Relaxed crystal structures

Th3Bi4 (I-43d), relaxed in r2SCAN+rVV10:
{"group": "I-43d", "cell": {"a": 9.614}, "sites": [["Th", "12a", 0.375, 0, 0.25], ["Bi", "16c", 0.0789, 0.0789, 0.0789]]}

BiSI (F-43m), relaxed in r2SCAN+rVV10:
{"group": "F-43m", "cell": {"a": 12.077}, "sites": [["Bi", "16e", 0.1124, 0.1124, 0.1124], ["S", "16e", 0.8882, 0.8882, 0.8882], ["I", "16e", 0.3829, 0.3829, 0.3829]]}

BiSI (Pnma), relaxed in r2SCAN+rVV10:
{"group": "Pnma", "cell": {"a": 11.976, "b": 4.183, "c": 8.063}, "sites": [["Bi", "4c", 0.1279, 0.25, 0.9179], ["S", "4c", 0.9093, 0.25, 0.8699], ["I", "4c", 0.1256, 0.75, 0.6145]]}

Bi2S3 (R-3c), relaxed in r2SCAN+rVV10:
{"group": "R-3c", "cell": {"a": 7.133, "c": 18.638}, "sites": [["Bi", "12c", 0, 0, 0.3507], ["S", "18e", 0.2926, 0, 0.25]]}

BiSI (I41md), relaxed in r2SCAN+rVV10:
{"group": "I4_1md", "cell": {"a": 8.521, "c": 11.224}, "sites": [["Bi", "8b", 0, 0.2269, 0.125], ["S", "8b", 0, 0.2765, 0.3678], ["I", "8b", 0, 0.2633, 0.84]]}
